Relaxed structures: amorphous Zr0.6Ca0.4O1.6 on 4H-SiC

The learned potential PET-MAD made the insulator by melting and quenching. DFT then relaxed each cell, the stacks only partly.

A periodic stack with two interfaces, and hydrogen caps where the channel is cut (C120Ca15H24O71Si120Zr22), relaxed in r2SCAN:
372
Lattice="9.2284 5.328 0 -9.2284 5.328 0 0 0 45.6672" pbc="T T T"
Si -6.152 5.314 0.013
Si -3.031 5.35 0.027
Si -4.594 7.984 0.013
Si -1.548 8.002 0.034
Si 1.521 7.955 0.038
Si -0.011 10.631 0.041
Si 0.012 5.288 0.071
C -0.01 1.773 0.568
C -1.533 4.412 0.644
C 1.56 4.416 0.61
C 4.618 4.444 0.591
C 7.682 4.441 0.646
C -4.598 4.458 0.609
C -6.145 7.092 0.597
C -0.017 7.086 0.639
C 3.08 7.095 0.598
C 6.137 7.109 0.597
C 1.538 9.752 0.634
C -3.068 7.109 0.656
Si -0.003 1.78 2.491
Si -4.611 4.445 2.511
Si -1.538 4.428 2.523
Si 1.547 4.432 2.501
Si 4.613 4.443 2.496
Si 7.686 4.439 2.527
Si -6.151 7.102 2.502
Si -3.075 7.104 2.529
Si -0.004 7.101 2.526
Si 3.079 7.098 2.501
Si 6.149 7.104 2.502
Si 1.539 9.765 2.523
C -1.538 0.888 3.142
C 1.538 0.888 3.142
C -6.152 3.552 3.142
C -3.076 3.552 3.142
C 0 3.552 3.142
C 3.076 3.552 3.142
C 6.152 3.552 3.142
C -4.614 6.216 3.142
C -1.538 6.216 3.142
C 1.538 6.216 3.142
C 4.614 6.216 3.142
C 0 8.88 3.142
Si -1.538 0.888 5.036
Si 1.538 0.888 5.036
Si -6.152 3.552 5.036
Si -3.076 3.552 5.036
Si 0 3.552 5.036
Si 3.076 3.552 5.036
Si 6.152 3.552 5.036
Si -4.614 6.216 5.036
Si -1.538 6.216 5.036
Si 1.538 6.216 5.036
Si 4.614 6.216 5.036
Si 0 8.88 5.036
C -3.076 1.776 5.666
C 0 1.776 5.666
C 3.076 1.776 5.666
C -7.69 4.44 5.666
C -4.614 4.44 5.666
C -1.538 4.44 5.666
C 1.538 4.44 5.666
C 4.614 4.44 5.666
C 7.69 4.44 5.666
C -3.076 7.104 5.666
C 0 7.104 5.666
C 3.076 7.104 5.666
Si -3.076 1.776 7.554
Si 0 1.776 7.554
Si 3.076 1.776 7.554
Si -7.69 4.44 7.554
Si -4.614 4.44 7.554
Si -1.538 4.44 7.554
Si 1.538 4.44 7.554
Si 4.614 4.44 7.554
Si 7.69 4.44 7.554
Si -3.076 7.104 7.554
Si 0 7.104 7.554
Si 3.076 7.104 7.554
C 0 0 8.178
C -4.614 2.664 8.178
C -1.538 2.664 8.178
C 1.538 2.664 8.178
C 4.614 2.664 8.178
C -6.152 5.328 8.178
C -3.076 5.328 8.178
C 0 5.328 8.178
C 3.076 5.328 8.178
C 6.152 5.328 8.178
C -1.538 7.992 8.178
C 1.538 7.992 8.178
Si 0 0 10.071
Si -4.614 2.664 10.071
Si -1.538 2.664 10.071
Si 1.538 2.664 10.071
Si 4.614 2.664 10.071
Si -6.152 5.328 10.071
Si -3.076 5.328 10.071
Si 0 5.328 10.071
Si 3.076 5.328 10.071
Si 6.152 5.328 10.071
Si -1.538 7.992 10.071
Si 1.538 7.992 10.071
C -3.076 1.776 10.702
C 0 1.776 10.702
C 3.076 1.776 10.702
C -7.69 4.44 10.702
C -4.614 4.44 10.702
C -1.538 4.44 10.702
C 1.538 4.44 10.702
C 4.614 4.44 10.702
C 7.69 4.44 10.702
C -3.076 7.104 10.702
C 0 7.104 10.702
C 3.076 7.104 10.702
H -3.076 1.776 11.772
H 0 1.776 11.772
H 3.076 1.776 11.772
H -7.69 4.44 11.772
H -4.614 4.44 11.772
H -1.538 4.44 11.772
H 1.538 4.44 11.772
H 4.614 4.44 11.772
H 7.69 4.44 11.772
H -3.076 7.104 11.772
H 0 7.104 11.772
H 3.076 7.104 11.772
H -3.076 1.776 15.632
H 0 1.776 15.632
H 3.076 1.776 15.632
H -7.69 4.44 15.632
H -4.614 4.44 15.632
H -1.538 4.44 15.632
H 1.538 4.44 15.632
H 4.614 4.44 15.632
H 7.69 4.44 15.632
H -3.076 7.104 15.632
H 0 7.104 15.632
H 3.076 7.104 15.632
C -3.076 1.776 16.702
C 0 1.776 16.702
C 3.076 1.776 16.702
C -7.69 4.44 16.702
C -4.614 4.44 16.702
C -1.538 4.44 16.702
C 1.538 4.44 16.702
C 4.614 4.44 16.702
C 7.69 4.44 16.702
C -3.076 7.104 16.702
C 0 7.104 16.702
C 3.076 7.104 16.702
Si 0 0 17.333
Si -4.614 2.664 17.333
Si -1.538 2.664 17.333
Si 1.538 2.664 17.333
Si 4.614 2.664 17.333
Si -6.152 5.328 17.333
Si -3.076 5.328 17.333
Si 0 5.328 17.333
Si 3.076 5.328 17.333
Si 6.152 5.328 17.333
Si -1.538 7.992 17.333
Si 1.538 7.992 17.333
C 0 0 19.227
C -4.614 2.664 19.227
C -1.538 2.664 19.227
C 1.538 2.664 19.227
C 4.614 2.664 19.227
C -6.152 5.328 19.227
C -3.076 5.328 19.227
C 0 5.328 19.227
C 3.076 5.328 19.227
C 6.152 5.328 19.227
C -1.538 7.992 19.227
C 1.538 7.992 19.227
Si -3.076 1.776 19.85
Si 0 1.776 19.85
Si 3.076 1.776 19.85
Si -7.69 4.44 19.85
Si -4.614 4.44 19.85
Si -1.538 4.44 19.85
Si 1.538 4.44 19.85
Si 4.614 4.44 19.85
Si 7.69 4.44 19.85
Si -3.076 7.104 19.85
Si 0 7.104 19.85
Si 3.076 7.104 19.85
C -3.076 1.776 21.738
C 0 1.776 21.738
C 3.076 1.776 21.738
C -7.69 4.44 21.738
C -4.614 4.44 21.738
C -1.538 4.44 21.738
C 1.538 4.44 21.738
C 4.614 4.44 21.738
C 7.69 4.44 21.738
C -3.076 7.104 21.738
C 0 7.104 21.738
C 3.076 7.104 21.738
Si -1.538 0.888 22.369
Si 1.538 0.888 22.369
Si -6.152 3.552 22.369
Si -3.076 3.552 22.369
Si 0 3.552 22.369
Si 3.076 3.552 22.369
Si 6.152 3.552 22.369
Si -4.614 6.216 22.369
Si -1.538 6.216 22.369
Si 1.538 6.216 22.369
Si 4.614 6.216 22.369
Si 0 8.88 22.369
C -1.538 0.888 24.262
C 1.538 0.888 24.262
C -6.152 3.552 24.262
C -3.076 3.552 24.262
C 0 3.552 24.262
C 3.076 3.552 24.262
C 6.152 3.552 24.262
C -4.614 6.216 24.262
C -1.538 6.216 24.262
C 1.538 6.216 24.262
C 4.614 6.216 24.262
C 0 8.88 24.262
Si 0 1.773 24.913
Si 3.075 1.776 24.901
Si -7.692 4.444 24.902
Si -4.616 4.441 24.88
Si -1.539 4.443 24.881
Si 1.541 4.44 24.915
Si 4.607 4.432 24.892
Si -3.078 7.106 24.88
Si 0.004 7.108 24.906
Si 3.077 7.102 24.894
Si 6.15 7.102 24.902
Si -1.532 9.766 24.887
C -0.006 1.776 26.808
C 1.546 4.447 26.816
C 4.601 4.42 26.775
C -7.694 4.452 26.792
C -4.615 4.45 26.765
C -1.549 4.457 26.764
C -6.154 7.101 26.801
C -3.082 7.107 26.761
C 0.007 7.119 26.828
C 3.081 7.109 26.771
C 6.142 7.101 26.82
C -1.529 9.761 26.756
Si 6.151 5.283 27.335
Si -4.641 2.686 27.396
Si -1.533 2.684 27.396
Si 1.535 2.659 27.447
Si -6.157 5.324 27.393
Si -3.089 5.344 27.353
Si -0.003 5.326 27.392
Si -4.618 7.979 27.409
Si -1.559 8.002 27.393
Si 1.573 8.014 27.404
Si 3.103 5.348 27.475
Si 9.211 5.32 27.487
O -4.715 2.8 29.045
O -1.606 2.837 29.029
O 6.143 5.13 28.964
O -0.096 5.306 29.049
O -3.134 5.386 29.049
O -1.685 8.005 29.04
O 1.576 2.641 29.07
O -6.08 5.283 29.064
O 3.177 5.406 29.082
O -4.518 7.865 29.086
O 1.698 8.079 29.057
O -0.039 10.593 29.094
Ca 6.016 6.928 30.184
Zr 6.211 3.626 30.335
Zr -1.662 4.524 30.308
Ca 1.685 4.457 30.283
Zr -4.64 6.139 30.433
Ca 0.027 7.542 30.44
Ca 1.097 1.054 30.542
Zr 3.069 8.686 30.472
O -6.182 5.21 31.544
O -0.678 5.709 31.526
O -1.788 2.862 31.599
O -3.378 4.95 31.588
O -3.935 7.582 31.6
O 5.89 5.183 31.683
O 4.515 7.769 31.736
O -1.417 8.79 31.668
O 1.852 7.871 31.855
O 1.143 3.049 31.968
O -0.003 0.615 32.878
Ca -2.181 6.718 32.924
Zr -3.362 3.325 33.012
Zr 7.389 5.026 32.983
Zr -0.317 2.706 33.151
Ca 3.144 6.858 33.295
O -2.491 1.612 33.793
O -1.722 4.427 33.774
Ca -7.32 4.94 33.934
O -5.022 3.245 34.322
O -1.943 8.849 34.308
O 0.277 3.241 34.981
Zr -1.022 4.763 35.714
O 0.349 6.49 35.691
O -2.263 6.481 35.765
O 0.555 9.363 35.818
O -6.807 5.891 35.87
O 3.612 6.183 36.035
Zr -1.093 8.181 35.956
Zr -4.397 2.722 36.237
O -2.81 3.897 36.254
Ca 1.347 2.454 36.814
Zr 5.07 4.926 37.239
Ca -3.973 5.782 37.174
Zr 1.784 5.909 37.171
O -2.465 9.123 37.157
O -5.402 3.971 37.345
O 0.29 4.524 37.34
Zr -7.368 4.595 37.347
O 3.178 3.963 37.548
O 5.796 6.742 37.46
O 1.638 7.813 37.869
O -0.407 2.113 38.52
O -7.005 6.352 38.488
O -2.664 4.626 38.993
O -4.248 7.234 39.125
O 5.095 4.771 39.181
O 0.372 9.763 39.173
O 1.791 5.728 39.271
Ca -2.616 2.299 39.429
O -0.958 7.037 39.412
Zr 3.61 3.334 39.543
Ca -1.946 9.11 39.489
Ca -0.252 4.4 39.563
Zr 0.699 1.153 39.819
Zr 0.942 7.52 39.852
Zr -3.09 6 40.295
O 1.904 2.866 40.561
O -0.835 2.234 41.066
O 2.13 8.469 41.351
O -3.653 2.288 41.517
O 4.295 3.658 41.533
O 7.223 4.91 41.546
O -1.801 4.855 41.627
O -4.456 5.262 41.602
O 0.537 6.303 41.636
O -2.421 7.531 41.612
O -8.357 5.781 41.813
Ca 3.592 6.876 42.425
Zr -1.137 1.05 42.594
Ca 1.475 4.33 42.622
Ca -5.962 7.039 42.572
Zr 5.962 3.71 42.707
Zr -3.358 3.847 42.655
Zr -1.082 6.37 42.813
Zr 1.597 9.591 42.915
O -1.684 2.633 43.936
O 3.054 5.333 43.948
O 1.611 2.593 43.963
O -4.635 2.836 44.009
O -6.236 5.243 44.005
O 6.27 5.332 43.996
O -4.49 7.984 44.04
O -1.61 8.022 44.037
O -0.003 5.255 44.102
O -2.842 5.393 44.06
O 1.456 7.952 44.061
O -0.024 10.532 44.054
Si 1.551 2.642 45.589
Si -1.563 2.66 45.612
Si 3.076 5.318 45.579
Si -4.627 2.688 45.654
Si 6.158 5.337 45.656

A periodic stack with two interfaces, and hydrogen caps where the channel is cut (C120Ca15H24O71Si120Zr22), relaxed in r2SCAN:
372
Lattice="9.2284 5.328 0 -9.2284 5.328 0 0 0 45.0036" pbc="T T T"
Si -6.154 5.318 0.01
Si 6.181 5.323 -0.001
Si 4.601 7.973 0.037
Si -3.096 5.327 0.079
Si 3.093 5.301 0.054
C -3.068 1.775 0.618
C 0.008 1.767 0.553
C -1.542 4.429 0.625
C 1.546 4.418 0.635
C 4.646 4.436 0.638
C -6.142 7.106 0.606
C -3.07 7.104 0.626
C 0.004 7.085 0.591
C 3.08 7.085 0.635
C -1.517 9.747 0.593
C 1.534 9.748 0.594
C -4.629 4.424 0.65
Si -3.074 1.776 2.512
Si 0.002 1.773 2.487
Si 3.077 1.779 2.502
Si -4.621 4.436 2.527
Si -1.538 4.436 2.514
Si 1.539 4.433 2.514
Si 4.623 4.438 2.517
Si -3.073 7.108 2.513
Si 0 7.101 2.489
Si 3.075 7.101 2.517
Si -1.53 9.761 2.493
Si 1.533 9.762 2.494
C -1.538 0.888 3.142
C 1.538 0.888 3.142
C -6.152 3.552 3.142
C -3.076 3.552 3.142
C 0 3.552 3.142
C 3.076 3.552 3.142
C 6.152 3.552 3.142
C -4.614 6.216 3.142
C -1.538 6.216 3.142
C 1.538 6.216 3.142
C 4.614 6.216 3.142
C 0 8.88 3.142
Si -1.538 0.888 5.036
Si 1.538 0.888 5.036
Si -6.152 3.552 5.036
Si -3.076 3.552 5.036
Si 0 3.552 5.036
Si 3.076 3.552 5.036
Si 6.152 3.552 5.036
Si -4.614 6.216 5.036
Si -1.538 6.216 5.036
Si 1.538 6.216 5.036
Si 4.614 6.216 5.036
Si 0 8.88 5.036
C -3.076 1.776 5.666
C 0 1.776 5.666
C 3.076 1.776 5.666
C -7.69 4.44 5.666
C -4.614 4.44 5.666
C -1.538 4.44 5.666
C 1.538 4.44 5.666
C 4.614 4.44 5.666
C 7.69 4.44 5.666
C -3.076 7.104 5.666
C 0 7.104 5.666
C 3.076 7.104 5.666
Si -3.076 1.776 7.554
Si 0 1.776 7.554
Si 3.076 1.776 7.554
Si -7.69 4.44 7.554
Si -4.614 4.44 7.554
Si -1.538 4.44 7.554
Si 1.538 4.44 7.554
Si 4.614 4.44 7.554
Si 7.69 4.44 7.554
Si -3.076 7.104 7.554
Si 0 7.104 7.554
Si 3.076 7.104 7.554
C 0 0 8.178
C -4.614 2.664 8.178
C -1.538 2.664 8.178
C 1.538 2.664 8.178
C 4.614 2.664 8.178
C -6.152 5.328 8.178
C -3.076 5.328 8.178
C 0 5.328 8.178
C 3.076 5.328 8.178
C 6.152 5.328 8.178
C -1.538 7.992 8.178
C 1.538 7.992 8.178
Si 0 0 10.071
Si -4.614 2.664 10.071
Si -1.538 2.664 10.071
Si 1.538 2.664 10.071
Si 4.614 2.664 10.071
Si -6.152 5.328 10.071
Si -3.076 5.328 10.071
Si 0 5.328 10.071
Si 3.076 5.328 10.071
Si 6.152 5.328 10.071
Si -1.538 7.992 10.071
Si 1.538 7.992 10.071
C -3.076 1.776 10.702
C 0 1.776 10.702
C 3.076 1.776 10.702
C -7.69 4.44 10.702
C -4.614 4.44 10.702
C -1.538 4.44 10.702
C 1.538 4.44 10.702
C 4.614 4.44 10.702
C 7.69 4.44 10.702
C -3.076 7.104 10.702
C 0 7.104 10.702
C 3.076 7.104 10.702
H -3.076 1.776 11.772
H 0 1.776 11.772
H 3.076 1.776 11.772
H -7.69 4.44 11.772
H -4.614 4.44 11.772
H -1.538 4.44 11.772
H 1.538 4.44 11.772
H 4.614 4.44 11.772
H 7.69 4.44 11.772
H -3.076 7.104 11.772
H 0 7.104 11.772
H 3.076 7.104 11.772
H -3.076 1.776 15.632
H 0 1.776 15.632
H 3.076 1.776 15.632
H -7.69 4.44 15.632
H -4.614 4.44 15.632
H -1.538 4.44 15.632
H 1.538 4.44 15.632
H 4.614 4.44 15.632
H 7.69 4.44 15.632
H -3.076 7.104 15.632
H 0 7.104 15.632
H 3.076 7.104 15.632
C -3.076 1.776 16.702
C 0 1.776 16.702
C 3.076 1.776 16.702
C -7.69 4.44 16.702
C -4.614 4.44 16.702
C -1.538 4.44 16.702
C 1.538 4.44 16.702
C 4.614 4.44 16.702
C 7.69 4.44 16.702
C -3.076 7.104 16.702
C 0 7.104 16.702
C 3.076 7.104 16.702
Si 0 0 17.333
Si -4.614 2.664 17.333
Si -1.538 2.664 17.333
Si 1.538 2.664 17.333
Si 4.614 2.664 17.333
Si -6.152 5.328 17.333
Si -3.076 5.328 17.333
Si 0 5.328 17.333
Si 3.076 5.328 17.333
Si 6.152 5.328 17.333
Si -1.538 7.992 17.333
Si 1.538 7.992 17.333
C 0 0 19.227
C -4.614 2.664 19.227
C -1.538 2.664 19.227
C 1.538 2.664 19.227
C 4.614 2.664 19.227
C -6.152 5.328 19.227
C -3.076 5.328 19.227
C 0 5.328 19.227
C 3.076 5.328 19.227
C 6.152 5.328 19.227
C -1.538 7.992 19.227
C 1.538 7.992 19.227
Si -3.076 1.776 19.85
Si 0 1.776 19.85
Si 3.076 1.776 19.85
Si -7.69 4.44 19.85
Si -4.614 4.44 19.85
Si -1.538 4.44 19.85
Si 1.538 4.44 19.85
Si 4.614 4.44 19.85
Si 7.69 4.44 19.85
Si -3.076 7.104 19.85
Si 0 7.104 19.85
Si 3.076 7.104 19.85
C -3.076 1.776 21.738
C 0 1.776 21.738
C 3.076 1.776 21.738
C -7.69 4.44 21.738
C -4.614 4.44 21.738
C -1.538 4.44 21.738
C 1.538 4.44 21.738
C 4.614 4.44 21.738
C 7.69 4.44 21.738
C -3.076 7.104 21.738
C 0 7.104 21.738
C 3.076 7.104 21.738
Si -1.538 0.888 22.369
Si 1.538 0.888 22.369
Si -6.152 3.552 22.369
Si -3.076 3.552 22.369
Si 0 3.552 22.369
Si 3.076 3.552 22.369
Si 6.152 3.552 22.369
Si -4.614 6.216 22.369
Si -1.538 6.216 22.369
Si 1.538 6.216 22.369
Si 4.614 6.216 22.369
Si 0 8.88 22.369
C -1.538 0.888 24.262
C 1.538 0.888 24.262
C -6.152 3.552 24.262
C -3.076 3.552 24.262
C 0 3.552 24.262
C 3.076 3.552 24.262
C 6.152 3.552 24.262
C -4.614 6.216 24.262
C -1.538 6.216 24.262
C 1.538 6.216 24.262
C 4.614 6.216 24.262
C 0 8.88 24.262
Si 0.003 7.096 24.835
Si 0.007 1.775 24.899
Si 3.072 1.778 24.907
Si -7.684 4.449 24.898
Si -4.615 4.445 24.943
Si -1.536 4.438 24.869
Si 1.54 4.438 24.894
Si 4.607 4.438 24.919
Si 7.689 4.45 24.868
Si -3.085 7.095 24.857
Si 3.075 7.112 24.926
Si 6.143 7.103 24.93
C -1.521 4.454 26.711
C -0.012 7.102 26.732
C 0.004 1.781 26.789
C 3.064 1.784 26.784
C 4.604 4.422 26.81
C -7.704 4.46 26.78
C 1.539 4.462 26.767
C 7.685 4.458 26.835
C -3.088 7.09 26.773
C 3.049 7.133 26.84
C 6.144 7.103 26.847
C -4.617 4.478 26.877
Si -1.556 7.985 27.034
Si 0.017 0.023 27.439
Si -1.519 2.711 27.367
Si 1.544 2.704 27.399
Si 0 5.323 27.379
Si 1.478 8.032 27.393
Si -4.627 2.696 27.506
Si -3.001 5.312 27.458
Si 3.067 5.33 27.457
Si 6.104 5.305 27.506
Si -6.201 5.364 27.492
Si -4.63 7.962 27.457
O 1.546 2.727 29.035
O -1.441 2.895 28.975
O -0.005 5.412 28.991
O 1.169 8.08 29.009
O -4.63 2.701 29.139
O 6.102 5.21 29.131
O -9.198 5.328 29.107
O -2.756 5.344 29.061
O 3.097 5.331 29.063
O -6.403 5.462 29.129
O -4.554 7.765 29.059
Ca -2.854 1.796 30.176
Ca 2.844 7.167 30.259
Zr 1.33 1.316 30.395
Ca 4.387 4.115 30.41
Zr -1.033 4.463 30.416
Ca -4.482 5.859 30.385
Zr -0.006 8.931 30.521
O -0.394 2.469 31.266
O -1.607 8.169 31.302
O -2.766 4.575 31.59
O -8.984 5.269 31.709
O -6.404 6.524 31.701
O 1.356 8.158 31.733
O 0.076 5.36 31.823
O 3.07 5.943 32.172
O -2.961 1.806 32.426
O 5.104 3.497 32.504
Zr -0.894 1.334 32.962
Zr 1.28 6.399 32.98
Ca -7.215 4.625 33.085
Zr -2.265 8.28 33.23
O -5.198 3.57 33.271
Zr -3.267 3.659 33.288
Ca 4.925 5.575 33.48
O 7.37 4.948 33.76
O 0.809 1.952 33.884
Ca 3.748 2.238 33.851
O -0.525 7.426 34.004
O -3.319 6.728 34.195
O -1.591 2.759 34.376
O 1.516 5.006 34.497
O 1.832 7.838 34.815
O -6.515 5.334 35.101
Zr 0.243 3.426 35.231
O 4.614 4.05 35.289
O -3.687 4.065 35.358
Zr -5.657 3.374 35.56
O 4.352 6.722 35.551
O -0.922 5.227 35.817
Zr 0.076 7.292 35.987
O 2.161 3.198 36.117
Zr 2.951 5.251 36.081
Zr -2.863 5.797 36.1
Ca 6.872 6.681 36.267
O 0.039 1.833 36.587
Zr -7.096 6.531 36.597
O -1.987 7.651 36.652
O -4.909 6.89 36.87
Zr 5.251 3.424 37.117
O 1.429 6.193 37.06
O 0.289 8.811 37.449
O -5.954 3.715 37.47
O 6.694 4.812 37.657
O 3.817 4.679 37.834
O -2.967 5.247 38.037
O -2.501 2.247 38.261
O -7.3 5.924 38.438
Zr -1.468 8.713 38.82
Ca -0.212 1.55 38.922
Zr 1.862 8.81 38.95
Ca -4.927 6.13 39.12
O -3.252 7.905 39.14
Ca 1.21 5.553 39.21
Ca 5.031 6.199 39.214
Zr -2.326 3.906 39.323
O -0.31 3.794 39.364
O 2.843 7.252 39.669
O 0.033 7.647 39.761
O 7.863 4.739 40.425
O -4.14 4.487 40.525
O -7.494 4.48 40.756
O -2.782 2.122 40.932
O 4.534 5.021 41.014
O -5.906 7.211 41.031
O 0.105 1.752 41.241
O 1.71 4.605 41.172
O -1.711 4.727 41.287
Zr 0.025 3.816 41.875
Zr -7.33 6.112 41.942
Ca 0.086 8.554 41.929
Zr 3.456 3.789 41.98
Zr 7.542 6.075 41.967
Ca 3.104 6.907 41.977
Ca -3.073 6.991 41.991
Zr -3.36 3.73 42.184
O -9.213 5.319 43.246
O -1.585 2.691 43.287
O 1.604 2.664 43.271
O -1.568 7.93 43.3
O 1.61 7.888 43.336
O -4.616 2.672 43.379
O 4.667 2.74 43.354
O 0.02 5.134 43.381
O 3.148 5.222 43.44
O -3.208 5.31 43.445
O -6.206 5.358 43.38
O 6.328 5.411 43.369
Si -1.532 7.963 44.935
Si 0.01 10.628 44.942
Si -1.542 2.667 44.986
Si 1.563 2.665 44.957
Si 0.012 5.302 44.993
Si -4.592 7.999 44.999
Si 1.552 7.953 44.952
